Relaxed crystal structures

CuPO4 (C2/c), relaxed in r2SCAN:
{"group": "C2/c", "cell": {"a": 7.457, "b": 5.691, "c": 7.09, "beta": 98.15}, "sites": [["Cu", "4c", 0.25, 0.25, 0], ["P", "4e", 0, 0.4206, 0.25], ["O", "8f", 0.0271, 0.2673, 0.0763], ["O", "8f", 0.8227, 0.5624, 0.2057]]}

CuP2O6 (C2), relaxed in r2SCAN:
{"group": "C2", "cell": {"a": 9.251, "b": 4.242, "c": 5.884, "beta": 86.53}, "sites": [["Cu", "2a", 0, 0.45, 0], ["P", "4c", 0.2743, 0.198, 0.6614], ["O", "4c", 0.1811, 0.3504, 0.8437], ["O", "4c", 0.4119, 0.0468, 0.7244], ["O", "4c", 0.1792, -0.0519, 0.5331]]}

CuP2O6 (C2/c), relaxed in r2SCAN:
{"group": "C2/c", "cell": {"a": 11.263, "b": 8.856, "c": 4.956, "beta": 124.56}, "sites": [["Cu", "4e", 0, 0.1109, 0.25], ["P", "8f", 0.2856, 0.0931, 0.3139], ["O", "8f", 0.1228, 0.0802, 0.1003], ["O", "8f", 0.3517, 0.2446, 0.3861], ["O", "8f", 0.3471, -0.0073, 0.1527]]}

CaCuO(PO4) (C2/c), relaxed in r2SCAN:
{"group": "C2/c", "cell": {"a": 6.32, "b": 9.382, "c": 6.651, "beta": 113.55}, "sites": [["Ca", "4e", 0, 0.1789, 0.25], ["Cu", "4b", 0.5, 0, 0.5], ["P", "4e", 0, 0.1541, 0.75], ["O", "4e", 0.5, 0.0709, 0.75], ["O", "8f", 0.1781, 0.0504, 0.917], ["O", "8f", 0.3931, 0.2539, 0.3742]]}

Cu2O(PO4) (C2/m), relaxed in r2SCAN:
{"group": "C2/m", "cell": {"a": 9.108, "b": 6.241, "c": 7.777, "beta": 123.45}, "sites": [["Cu", "4e", 0.25, 0.25, 0], ["Cu", "4i", 0.0635, 0, 0.2293], ["P", "4i", 0.1129, 0.5, 0.2996], ["O", "4i", 0.1608, 0, 0.0376], ["O", "4i", 0.2243, 0.5, 0.2121], ["O", "4i", 0.2112, 0.5, 0.5323], ["O", "8j", 0.9872, 0.2986, 0.2219]]}

CuZnO(PO4) (C2/m), relaxed in r2SCAN:
{"group": "C2/m", "cell": {"a": 9.108, "b": 6.129, "c": 7.909, "beta": 122.29}, "sites": [["Cu", "4e", 0.25, 0.25, 0], ["Zn", "4i", 0.0856, 0, 0.2379], ["P", "4i", 0.0919, 0.5, 0.2905], ["O", "4i", 0.162, 0, 0.04], ["O", "4i", 0.1895, 0.5, 0.1865], ["O", "4i", 0.2001, 0.5, 0.5157], ["O", "8j", 0.9709, 0.2911, 0.2292]]}

CuNiO(PO4) (C2/m), relaxed in r2SCAN:
{"group": "C2/m", "cell": {"a": 8.989, "b": 6.175, "c": 7.495, "beta": 120.47}, "sites": [["Ni", "4e", 0.25, 0.25, 0], ["Cu", "4i", 0.0574, 0, 0.2332], ["P", "4i", 0.1073, 0.5, 0.292], ["O", "4i", 0.1559, 0, 0.0422], ["O", "4i", 0.2027, 0.5, 0.1694], ["O", "4i", 0.2259, 0.5, 0.5221], ["O", "8j", 0.9854, 0.299, 0.2306]]}
